Relaxed surfaces of Ti2PN (P63/mmc)

Miller indices refer to the conventional cell with roughly a = 3.2 Å, c = 11.4 Å. A slab's termination, or an adsorbate's site, needn't be the most stable one. Unless it was free, the lattice is the bulk crystal's, which may come from another functional.

A (10-10) slab (8 N, 8 P and 16 Ti atoms), relaxed in RPBE:
32
Lattice="3.1769 0 0 0 11.4002 0 0 0 26.6221" pbc="T T F"
P 1.588 8.55 7.211
Ti 0 6.966 8.449
Ti 0 10.134 8.449
N 1.588 5.787 9.194
N 1.588 11.314 9.194
Ti 0 0.989 10.142
Ti 0 4.711 10.142
P 0 8.55 10.226
P 1.588 2.85 10.772
Ti 1.588 6.854 11.113
Ti 1.588 10.246 11.113
N 0 5.704 11.963
N 0 11.397 11.963
Ti 1.588 1.136 12.828
Ti 1.588 4.564 12.828
P 1.588 8.55 12.937
P 0 2.85 13.685
Ti 0 6.837 13.794
Ti 0 10.264 13.794
N 1.588 0.003 14.659
N 1.588 5.697 14.659
Ti 0 1.154 15.509
Ti 0 4.546 15.509
P 0 8.55 15.85
P 1.588 2.85 16.396
Ti 1.588 6.689 16.48
Ti 1.588 10.411 16.48
N 0 0.087 17.428
N 0 5.614 17.428
Ti 1.588 1.266 18.174
Ti 1.588 4.434 18.174
P 0 2.85 19.411

A (10-10) slab with H added as an adsorbate (1 H, 16 N, 16 P and 32 Ti atoms), relaxed in RPBE with the first 32 atoms held:
65
Lattice="6.3537 0 0 0 11.4002 0 0 0 26.6221" pbc="T T F"
P 1.588 8.55 5.961
P 4.765 8.55 5.961
Ti 0 6.966 7.199
Ti 3.177 6.966 7.199
Ti 0 10.134 7.199
Ti 3.177 10.134 7.199
N 1.588 5.787 7.944
N 4.765 5.787 7.944
N 1.588 11.314 7.944
N 4.765 11.314 7.944
Ti 0 0.989 8.892
Ti 3.177 0.989 8.892
Ti 0 4.711 8.892
Ti 3.177 4.711 8.892
P 0 8.55 8.976
P 3.177 8.55 8.976
P 1.588 2.85 9.522
P 4.765 2.85 9.522
Ti 1.588 6.854 9.863
Ti 4.765 6.854 9.863
Ti 1.588 10.246 9.863
Ti 4.765 10.246 9.863
N 0 5.704 10.713
N 3.177 5.704 10.713
N 0 11.397 10.713
N 3.177 11.397 10.713
Ti 1.588 1.136 11.578
Ti 4.765 1.136 11.578
Ti 1.588 4.564 11.578
Ti 4.765 4.564 11.578
P 1.588 8.55 11.687
P 4.765 8.55 11.687
P 0 2.85 12.441
P 3.177 2.85 12.445
Ti 0 6.836 12.533
Ti 3.177 6.833 12.538
Ti 0 10.264 12.533
Ti 3.177 10.267 12.538
N 1.585 0.003 13.408
N 4.768 0.003 13.408
N 1.585 5.697 13.408
N 4.768 5.697 13.408
Ti 0 1.154 14.27
Ti 3.177 1.152 14.276
Ti 0 4.547 14.27
Ti 3.177 4.548 14.276
P 0 8.55 14.578
P 3.177 8.55 14.58
P 1.591 2.85 15.164
P 4.763 2.85 15.164
Ti 1.588 6.7 15.215
Ti 4.766 6.699 15.215
Ti 1.588 10.401 15.215
Ti 4.766 10.401 15.215
N 0 0.063 16.174
N 3.177 0.054 16.179
N 0 5.638 16.173
N 3.177 5.647 16.179
Ti 1.62 1.226 16.901
Ti 4.733 1.226 16.901
Ti 1.62 4.475 16.901
Ti 4.734 4.474 16.901
P 0.001 2.85 18.128
P 3.176 2.85 18.15
H 0.003 2.85 19.556
